Tetragonal Zr4CoIr from first principles

Zr4CoIr was derived from Zr4CoPt (I422; itself a constructed crystal) by replacing Pt by Ir.

The geometry is from r2SCAN (VASP, 450 eV cutoff) under symmetry constraints. Single-point runs followed with optB88-vdW (VASP). Values from PBEsol (Quantum ESPRESSO) and the machine-learned potential PET-OMat-S follow a separate relaxation.

Computing times, on virtual CPUs of a shared Intel Xeon server
Method | k-points | One run
r2SCAN (VASP) | 8×8×8 | not given
r2SCAN (GPAW) | 8×8×8 | 2.6 min on 8 CPUs
PBEsol (Quantum ESPRESSO) | 8×8×8 | not given
optB88-vdW (VASP) | 8×8×8 | not given
MN12-L (VASP) | 8×8×8 | not given
PET-OMat-S | n/a | under 1 s on 1 CPU
PBEsol+DMFT (w2dynamics) | 8×8×8 | not given
One run is the wall time to compute the 6-atom cell from scratch, at fixed geometry with those k-points, plus any analysis of its bands, orbitals and charges, which differs between methods. DMFT's k-points and times are for primitive cells, which can have fewer atoms, and one run covers its bands and all the iterations of its loop.

The properties listed below are for a state with no moment on Co. The density of states is a broadened average over interpolated bands, and can be 20% or more from the value at the Fermi level itself.

Formation energy (eV/atom): r2SCAN gives −0.468, PBEsol gives −0.462, PET-OMat-S gives −0.479
Volume per atom (Å³): r2SCAN gives 19.46, PBEsol gives 18.67, PET-OMat-S gives 19.51
Bulk modulus (GPa): PET-OMat-S gives 132
Density of states within 0.4 eV of E_F (states/eV per atom): r2SCAN gives 1.04, PBEsol gives 1.21, optB88-vdW gives 1.15

It has no band gap in r2SCAN, and the states at the Fermi level are mainly Zr d and Co d. Dynamical mean-field theory (PBEsol+DMFT in w2dynamics; U = 7.3 eV and J = 0.88 eV on Co d) describes the paramagnet at 600 K. Such results depend on U and J. The paramagnet is a Fermi liquid. It has a mass enhancement of 1.1 and no large unscreened d moment.

At 0 K, PET-OMat-S finds no imaginary vibration in a supercell of 48 atoms.

The crystal is tetragonal (I422). Its primitive cell in extended XYZ format, in Å:
6
Lattice="-3.2115 3.2115 2.8303 3.2115 -3.2115 2.8303 3.2115 3.2115 -2.8303" pbc="T T T"
Co 0 0 0
Zr 1.117 4.329 1.415
Zr 2.095 1.117 1.415
Zr -1.117 2.095 1.415
Zr 4.329 -1.117 1.415
Ir 0 0 2.83